Relaxed structures: amorphous Hf60Ba35Sc5 oxide

A learned potential made each cell by melting and quenching, and DFT then relaxed it at 0 K.

A cell of the glass, with its volume free (Ba13Hf23O62Sc2), relaxed in r2SCAN+rVV10:
100
Lattice="11.6462 0 0 0 11.6462 0 0 0 11.6462" pbc="T T T"
Sc 5.616 3.914 0.024
Hf 2.706 1.728 0.215
O 6.92 2.222 0.294
O 10.544 6.615 0.275
O 6.794 10.642 0.347
Hf 2.784 5.419 0.388
O 10.658 2.451 0.617
O 8.709 4.389 0.625
Hf 7.289 8.606 0.602
Hf 1.907 9.33 0.593
O 2.765 7.447 0.673
Hf 4.816 10.432 0.886
O 4.329 2.583 1.176
O 4.791 5.524 1.227
Hf 8.77 11.191 1.2
O 7.659 6.705 1.274
Hf 10.59 8.66 1.338
Hf 0.433 3.378 1.548
O 5.575 8.675 1.752
O 10.61 10.685 1.756
Hf 9.459 5.74 1.935
O 3.157 10.052 1.998
Hf 6.111 1.719 2.109
O 1.689 1.955 2.086
O 1.772 5.013 2.143
O 0.81 8.77 2.22
O 8.38 9.415 2.298
O 5.138 0.002 2.444
O 6.44 3.782 2.381
O 7.922 0.854 2.51
Hf 6.363 5.712 2.552
O 10.695 4.352 2.773
O 10.249 7.369 2.85
Ba 3.405 7.843 3.185
Ba 3.626 3.745 3.426
Ba 2.608 0.115 3.706
O 8.166 5.596 3.653
O 4.983 5.938 3.947
Ba 6.765 10.236 4.106
O 5.59 2.014 4.159
Ba 8.575 2.953 4.155
Ba 0.406 6.06 4.173
Ba 10.771 10.014 4.515
O 0.54 0.571 5.097
O 8.72 11.45 5.292
O 2.644 9.66 5.456
Sc 8.099 6.144 5.749
O 2.971 6.518 5.849
O 6.707 4.556 5.871
O 0.281 8.001 5.856
O 5.275 11.402 5.887
Hf 4.97 1.879 6.027
O 4.086 3.727 5.982
Hf 4.971 5.725 6.013
O 6.384 7.214 5.992
O 10.45 5.373 6.166
O 9.108 7.849 6.337
O 3.064 1.078 6.363
O 9.048 2.636 6.69
Hf 2.17 8.096 6.717
Hf 0.963 0.973 6.907
Hf 3.749 10.692 6.919
Hf 9.035 0.629 6.986
Hf 10.719 7.136 7.273
O 0.352 2.847 7.398
O 10.862 0.108 7.468
O 6.238 2.18 7.522
Hf 10.271 3.93 7.73
O 3.846 8.748 7.652
O 8.393 5.273 7.761
Hf 6.757 4.101 7.958
O 5.209 5.391 8.015
Ba 7.297 8.841 7.958
O 1.91 11.053 8.068
O 1.042 7.629 8.333
O 8.2 11.168 8.339
Ba 2.459 4.025 8.697
O 4.608 11.156 8.674
O 11.033 5.529 8.808
O 10.119 7.973 9.029
O 9.496 3.155 9.447
Ba 6.504 0.743 9.822
O 2.629 1.666 9.816
Ba 4.306 7.344 9.827
Ba 10.602 10.644 9.817
Hf 2.981 11.312 9.829
O 6.787 3.977 9.966
Hf 0.064 7.013 10.135
Ba 8.473 6.053 10.242
O 1.739 5.995 10.402
O 6.7 7.994 10.423
O 4.028 4.515 10.668
O 3.569 9.61 10.939
O 8.992 0.601 11.151
O 0.254 8.79 11.18
Hf 8.951 2.656 11.285
O 4.304 0.428 11.371
O 1.712 11.416 11.529
O 1.679 3.544 11.612
O 9.143 9.286 11.572

A cell of the glass, with its volume free (Ba14Hf23O63Sc2), relaxed in r2SCAN+rVV10:
102
Lattice="11.6439 0 0 0 11.6439 0 0 0 11.6439" pbc="T T T"
O 10.196 10.123 0.067
Ba 4.329 4.871 0.201
O 4.881 7.714 0.158
O 1.176 8.988 0.151
O 0.393 5.709 0.501
Ba 9.772 6.612 0.624
O 3.865 1.839 0.773
Ba 3.815 10.178 0.769
Sc 8.488 10.649 0.809
Hf 6.145 2.043 0.924
Hf 1.674 7.062 0.899
Hf 6.673 8.033 0.901
O 7.15 3.912 0.954
O 7.89 1.16 1.339
O 10.537 1.408 1.819
O 8.61 8.656 1.887
Ba 0.534 3.57 1.975
O 2.604 5.707 2.042
O 7.462 6.489 2.029
Ba 0.1 10.693 2.099
O 6.011 9.512 2.288
O 5.31 3.056 2.548
O 5.041 5.779 2.642
O 2.551 11.555 2.604
O 0.899 7.897 2.718
Hf 3.622 1.517 2.788
Hf 6.706 4.767 2.81
O 5.626 0.692 2.922
Hf 9.033 1.406 3.099
O 8.772 11.036 3.065
O 10.521 5.306 3.28
O 2.629 3.155 3.376
O 7.787 3.101 3.61
Hf 8.354 7.581 3.62
Hf 3.566 5.062 3.794
Hf 6.743 10.659 3.775
Hf 0.169 6.707 4.101
O 10.317 2.531 4.275
O 7.871 5.687 4.373
Hf 5.951 2.218 4.505
O 1.678 5.498 4.618
O 10.067 7.69 4.557
Ba 2.554 9.716 4.593
Hf 9.371 4.258 4.707
O 7.504 8.965 4.708
O 0.536 11.063 4.7
O 7.633 0.855 4.842
O 5.228 4.063 4.822
O 3.973 1.371 4.915
O 3.975 6.537 5.272
O 5.48 10.766 5.302
Ba 1.039 1.82 5.549
Ba 10.274 10.043 5.675
O 0.821 7.746 5.796
O 10.557 4.82 6.219
O 8.435 3.295 6.374
Hf 2.383 6.606 6.442
O 5.893 1.864 6.606
Ba 5.807 8.172 6.582
Hf 4.427 0.311 6.651
Hf 7.901 1.362 6.847
O 9.757 0.503 6.929
O 3.654 10.088 6.937
O 2.143 4.94 7.354
O 2.542 0.722 7.49
Ba 4.417 4.019 7.603
Ba 10.369 7.046 7.581
Hf 10.074 3.448 7.712
O 0.204 2.625 7.979
O 7.936 7.042 8.031
O 3.308 7.556 7.952
O 7.405 11.42 8.045
Hf 2.665 10.511 8.646
O 8.786 2.122 8.678
O 0.918 9.654 8.661
O 4.846 0.33 8.778
O 9.594 9.575 8.844
Hf 9.456 11.56 8.898
O 6.122 8.98 9.029
O 9.979 4.732 9.132
O 5.102 5.825 9.374
Hf 1.094 1.691 9.541
Sc 7.963 8.273 9.495
O 2.907 2.893 9.604
Ba 7.364 4.827 9.68
Ba 0.979 5.081 9.666
O 11.198 0.334 9.76
Hf 4.221 7.588 9.773
Hf 6.392 10.9 9.775
O 3.79 9.59 9.977
O 10.869 7.509 10.095
O 2.416 0.263 10.256
Hf 11.446 9.337 10.323
Hf 4.12 1.495 10.364
O 8.215 0.076 10.498
O 5.699 2.781 10.645
O 2.687 6.701 10.802
O 0.434 2.808 10.97
O 7.631 6.997 10.997
Ba 9.553 2.319 11.259
O 7.181 9.584 11.307
O 5.549 0.231 11.376

A cell of the glass, with its volume free (Ba13Hf23O62Sc2), relaxed in r2SCAN+rVV10:
100
Lattice="11.5078 0 0 0 11.5078 0 0 0 11.5078" pbc="T T T"
Hf 5.997 1.669 0.219
Ba 9.426 3.412 0.191
O 2.115 1.651 0.439
Ba 3.087 6.425 0.43
O 11.015 1.111 0.458
O 8.171 5.973 0.701
O 7.719 1.101 0.913
O 2.041 4.21 0.86
O 6.785 3.484 0.981
Ba 9.259 10.769 1.026
Hf 3.309 11.195 1.023
O 3.041 9.071 1.129
O 10.105 8.189 1.184
Hf 6.255 5.341 1.283
O 7.231 8.938 1.577
O 4.517 1.453 1.796
Hf 3.308 3.071 1.879
Hf 8.51 7.399 2.112
Ba 0.086 5.585 2.16
Hf 0.361 1.516 2.308
O 1.728 11.381 2.283
O 10.621 3.155 2.362
O 4.657 4.454 2.44
O 4.804 7.017 2.355
O 4.757 10.282 2.461
Hf 3.631 8.529 2.987
O 7.125 6.084 3.056
O 10.558 0.37 3.229
Ba 7.937 2.422 3.292
O 2.111 2.513 3.316
O 1.923 7.366 3.291
Hf 6.541 9.685 3.288
O 9.745 6.704 3.526
Ba 0.324 9.542 3.627
O 8.337 8.843 3.847
O 6.969 11.49 3.935
Hf 5.43 5.827 4.18
Ba 4.336 0.586 4.371
O 5.412 8.434 4.444
O 2.93 9.849 4.43
O 6.085 4.003 4.818
O 0.413 5.063 4.813
O 3.56 5.725 4.822
Hf 1.779 6.476 5.208
Hf 8.815 7.339 5.236
Ba 9.038 11.148 5.471
O 6.604 6.504 5.843
O 10.437 8.225 5.797
O 8.884 2.921 5.871
O 1.477 8.334 5.923
Ba 2.863 3.373 5.973
Hf 10.632 4.047 6.032
O 9.122 5.512 6.015
Sc 7.418 4.444 6.243
O 0.272 2.344 6.416
Hf 2.947 9.766 6.406
O 11.429 10.756 6.381
O 2.668 0.367 6.494
O 7.874 8.816 6.526
O 4.935 10.23 6.534
Hf 5.808 8.383 6.573
O 3.856 7.883 6.918
O 2.021 5.572 6.997
Hf 0.061 8.893 7.315
Hf 0.864 0.725 7.396
O 4.533 2.573 7.702
O 10.851 4.59 7.867
O 8.019 11.323 7.972
O 7.212 4.087 8.187
O 1.725 10.004 8.157
Hf 3.224 6.515 8.337
O 4.867 5.468 8.363
Ba 8.861 2.035 8.507
O 0.97 7.459 8.523
O 10 8.703 8.547
Hf 8.142 9.496 8.506
O 6.307 8.59 8.569
Ba 4.372 0.277 8.778
O 11.026 0.565 8.938
Hf 5.365 3.615 9.046
O 1.846 1.627 9.186
Hf 0.23 5.597 9.332
Ba 7.498 6.295 9.463
O 2.308 5.098 9.627
O 6.528 2.066 9.838
O 3.441 7.899 9.804
O 9.991 6.269 10.047
Sc 1.773 8.897 10.098
O 0.14 3.861 10.437
Hf 0.695 0.345 10.549
Hf 2.089 3.234 10.516
O 8.387 9.022 10.487
Hf 10.359 8.161 10.695
O 11.448 9.925 10.704
O 2.45 10.784 10.706
O 4.215 3.134 10.763
O 0.719 7.266 11.022
O 5.575 6.042 11.123
Ba 5.592 8.856 11.146
O 5.04 11.419 11.265

A cell of the glass, with its volume free (Ba14Hf23O63Sc2), relaxed in r2SCAN+rVV10:
102
Lattice="11.7395 0 0 0 11.7395 0 0 0 11.7395" pbc="T T T"
O 11.583 3.461 0.046
Hf 9.555 2.634 0.06
O 10.885 1.077 0.154
Sc 5.939 6.4 0.151
O 0.683 9.461 0.279
O 4.053 11.623 0.285
O 7.829 1.551 0.403
O 0.148 6.05 0.643
O 2.843 2.794 0.675
Ba 2.607 5.448 0.698
O 7.637 7.714 0.83
Hf 2.296 10.759 0.778
Ba 5.381 2.517 0.959
O 10.299 10.4 1.357
O 4.548 7.05 1.489
O 1.656 0.791 1.719
O 5.471 9.612 1.715
Ba 7.876 10.597 1.685
O 9.591 6.279 1.818
O 9.697 3.093 2.044
Hf 10.99 4.697 1.995
O 6.719 5.394 2.143
O 1.07 3.995 2.373
Ba 11.589 8.373 2.427
O 2.607 9.685 2.484
O 4.047 4.114 2.593
Hf 7.981 7.02 2.763
Ba 10.923 0.741 2.947
Hf 2.481 2.669 2.873
Hf 4.935 5.77 3.115
Hf 4.271 8.71 3.08
O 9.027 8.674 3.358
O 3.38 6.999 3.744
O 6.075 7.48 3.748
O 10.786 4.668 4.013
O 1.083 1.812 4.138
O 3.971 2.021 4.187
Ba 8.314 3.717 4.185
O 8.952 11.435 4.356
O 2.319 4.02 4.673
O 8.243 6.171 4.689
O 4.491 9.649 4.86
O 11.298 9.515 5.04
Hf 0.355 3.469 5.145
O 5.38 5.124 5.133
Hf 9.26 9.584 5.119
Ba 2.765 11.726 5.229
O 10.137 2.19 5.48
Hf 4.004 3.588 5.607
O 7.412 8.76 5.582
Hf 6.642 6.83 5.74
O 6.871 11.552 5.932
Hf 8.771 0.806 6.073
Ba 2.674 6.876 6.156
O 0.576 5.148 6.371
Hf 5.833 9.814 6.407
O 7.452 2.365 6.525
O 0.985 2.581 6.859
O 10.003 11.222 6.93
O 4.479 2.202 6.992
Ba 10.301 6.392 7.088
O 5.341 7.828 7.079
O 9.668 8.827 7.087
Hf 11.686 9.756 7.1
O 3.247 4.596 7.234
O 1.357 11.105 7.299
Hf 6.073 1.089 7.406
O 0.797 8.038 7.435
O 4.791 11.201 7.447
O 7.493 6.316 7.516
Sc 1.264 4.2 7.944
O 7.991 0.249 8.241
O 7.025 9.526 8.156
Ba 11.289 1.364 8.447
O 10.993 4.19 8.724
Hf 8.961 10.031 8.664
Ba 8.029 4.052 8.76
Hf 6.759 7.689 8.936
O 11.095 10.012 9.201
Ba 3.034 11.729 9.161
O 6.105 1.834 9.36
Ba 4.027 3.604 9.438
O 1.734 2.367 9.754
O 1.593 5.35 9.784
O 8.501 8.335 9.821
O 9.112 2.141 9.897
Ba 1.302 8.067 9.966
O 10.594 6.809 10.055
Hf 7.621 0.715 10.241
O 7.35 6.098 10.295
Hf 11.464 5.061 10.477
O 5.467 7.991 10.475
O 9.127 11.041 10.492
O 3.147 9.565 10.937
O 6.474 10.936 10.884
O 1.175 11.72 10.936
O 9.397 4.682 11.279
Hf 8.962 6.767 11.267
Hf 11.027 10.812 11.304
O 5.051 4.751 11.383
Hf 5.049 9.781 11.533
Hf 1.212 1.932 11.647

A cell of the glass, with its volume free (Ba13Hf23O62Sc2), relaxed in r2SCAN+rVV10:
100
Lattice="11.6566 0 0 0 11.6566 0 0 0 11.6566" pbc="T T T"
Ba 7.49 3.264 0.163
Ba 3.08 4.901 0.318
O 8.789 9.932 0.261
O 7.036 0.623 0.586
O 0.119 3.104 0.87
O 0.138 10.511 0.96
Ba 4.28 11.545 1.034
Hf 0.06 1.001 1.063
Hf 5.894 6.689 1.09
O 5.617 4.82 1.418
Hf 8.623 11.498 1.407
O 2.019 6.816 1.532
Ba 9.446 7.838 1.7
O 9.792 1.429 1.976
O 9.165 4.692 2.275
O 4.584 7.412 2.531
O 7.18 7.354 2.532
O 2.56 9.855 2.536
Ba 0.152 5.271 2.611
O 1.151 0.696 2.827
O 7.191 2.394 2.827
O 2.293 3.817 2.945
O 10.004 10.221 2.877
Hf 2.654 7.869 3.03
Hf 9.163 2.982 3.111
O 0.351 8.272 3.074
Hf 0.418 10.272 3.069
O 7.639 11.055 3.107
O 4.834 0.064 3.619
Ba 4.907 4.157 3.824
O 11.145 2.946 3.886
Hf 6.575 0.889 3.99
Hf 1.557 2.349 3.965
Hf 6.003 7.893 4.064
O 2.048 6.911 4.63
Hf 9.002 10.415 4.645
Sc 3.323 10.6 4.551
O 3.343 2.132 4.823
O 10.779 6.248 4.762
O 4.331 8.897 4.773
O 1.343 10.009 4.892
O 10.46 0.172 5.047
O 7.489 8.918 4.964
O 8.713 2.839 5.094
O 5.872 6.289 5.115
Hf 0.2 7.784 5.156
O 6.002 2.237 5.453
O 10.265 9.068 5.487
O 7.644 0.136 5.593
Hf 10.499 2.111 5.735
Ba 8.567 5.888 5.706
O 0.905 2.192 5.949
O 3.685 11.32 6.376
Hf 4.3 1.581 6.497
Ba 3.552 6.871 6.806
Ba 6.018 9.912 6.841
Hf 7.466 1.893 7.008
O 10.728 3.68 7.053
O 0.753 7.859 7.108
Ba 11.565 10.53 7.198
O 9.424 1.275 7.28
O 1.655 5.127 7.344
O 7.801 3.955 7.441
O 5.873 0.712 7.605
Hf 1.051 3.275 7.696
O 5.039 3.305 7.751
O 2.815 1.967 7.852
O 9.905 6.408 8.355
O 4.215 8.788 8.449
Hf 0.449 6.373 8.47
O 5.588 6.361 8.5
Sc 9.604 4.354 8.701
Hf 6.325 4.61 8.735
O 0.051 1.726 8.844
O 7.254 8.585 8.993
Ba 2.907 11.013 8.995
O 7.786 1.824 9.135
O 9.613 10.818 9.153
Hf 9.714 1.207 9.311
O 11.631 4.506 9.26
Hf 3.979 2.666 9.446
O 0.627 9.964 9.729
O 8.021 5.222 9.782
Hf 8.558 7.273 9.769
Hf 5.392 8.039 9.847
O 2.222 3.508 9.901
O 1.611 6.743 9.908
Ba 6.806 11.196 10.015
O 4.35 1.014 10.349
O 9.896 3.02 10.289
O 5.325 3.886 10.328
Hf 0.35 2.928 10.57
O 10.133 8.039 10.701
Hf 10.602 10.092 10.759
O 4.862 9.685 10.944
O 10.199 0.496 11.295
O 1.325 1.195 11.253
O 4.482 6.945 11.291
O 7.224 7.244 11.313
Ba 2.188 8.586 11.345

A cell of the glass, with its volume free (Ba13Hf23O62Sc2), relaxed in r2SCAN+rVV10:
100
Lattice="11.6946 0 0 0 11.6946 0 0 0 11.6946" pbc="T T T"
O 6.723 0.633 0.111
Ba 1.917 7.49 0.204
Hf 5.395 10.659 0.159
Hf 10.652 4.754 0.627
O 10.878 10.946 0.569
O 8.775 3.973 0.713
O 3.514 2.489 0.808
Hf 5.509 2.115 1.084
O 11.542 3.063 1.125
Hf 1.996 3.897 1.125
Ba 8.579 8.861 1.078
O 3.267 5.377 1.242
O 1.783 10.469 1.273
O 5.836 4.143 1.564
O 0.678 5.485 1.628
O 4.458 0.206 1.678
Hf 2.412 0.736 1.772
Ba 5.193 6.942 1.827
O 0.046 8.265 1.799
O 6.083 9.848 2.044
Hf 7.619 3.928 2.353
O 7.517 6.209 2.39
Hf 11.576 10.258 2.36
O 6.792 2.062 2.623
O 1.864 2.607 2.777
O 10.091 5.234 2.764
Sc 11.493 2.256 2.977
Hf 11.594 6.721 3.021
O 9.71 10.401 3.017
O 0.536 0.408 3.139
O 9.414 2.499 3.209
Hf 4.688 10.48 3.409
O 9.96 7.687 3.656
O 2.98 11.514 3.715
Ba 7.966 0.299 3.895
Hf 8.639 6.276 3.992
O 3.942 8.653 4.014
O 0.746 9.625 4.232
O 7.751 4.351 4.372
O 1.343 6.755 4.362
O 11.485 3.012 4.821
O 5.739 10.992 4.92
Hf 9.565 3.416 4.984
Hf 2.192 8.473 4.966
Hf 1.485 11.603 5.216
Ba 2.204 3.581 5.281
O 7.916 7.339 5.524
Ba 9.956 9.386 5.487
O 9.812 5.364 5.621
O 8.563 2.088 6.09
O 2.438 1.254 6.25
O 11.423 11.572 6.176
Ba 5.526 7.455 6.345
O 2.311 10.08 6.341
O 4.04 5.147 6.357
Ba 6.117 3.55 6.694
O 2.522 7.628 6.775
Hf 8.924 6.42 7.127
O 9.036 10.893 7.35
Ba 4.523 11.203 7.352
O 7.331 5.527 7.711
O 11.575 9.021 7.685
Hf 2.851 5.934 7.755
Hf 8.669 1.14 7.868
O 9.118 8.25 7.871
O 1.587 4.348 8.032
Hf 11.128 11.039 8.099
O 6.4 8.758 8.279
O 4.854 2.04 8.363
Hf 1.812 8.97 8.415
O 10.427 6.068 8.471
O 10.405 1.162 8.781
O 7.687 2.527 8.909
O 4.349 6.546 8.867
O 3.697 9.213 8.906
O 7.243 11.639 8.852
O 1.423 6.869 9.039
Hf 8.085 9.647 9.03
O 1.273 11.099 8.968
Ba 2.332 1.825 9.294
Hf 0.275 5.075 9.495
Hf 10.651 7.998 9.5
O 10.058 10.128 9.64
Hf 6.099 1.384 9.786
Hf 5.257 8.197 9.916
Ba 7.92 5.108 10.219
O 0.727 8.954 10.258
O 4.564 0.12 10.369
O 10.595 3.919 10.406
O 8.874 7.987 10.382
Ba 4.387 4.719 10.719
O 6.754 9.635 10.718
O 1.665 4.298 10.839
O 6.017 2.958 11.003
O 11.162 6.396 11.013
O 5.954 6.698 11.047
Sc 0.839 10.834 11.189
Ba 9.725 1.511 11.363
O 4.314 8.937 11.595
O 1.469 0.997 11.67
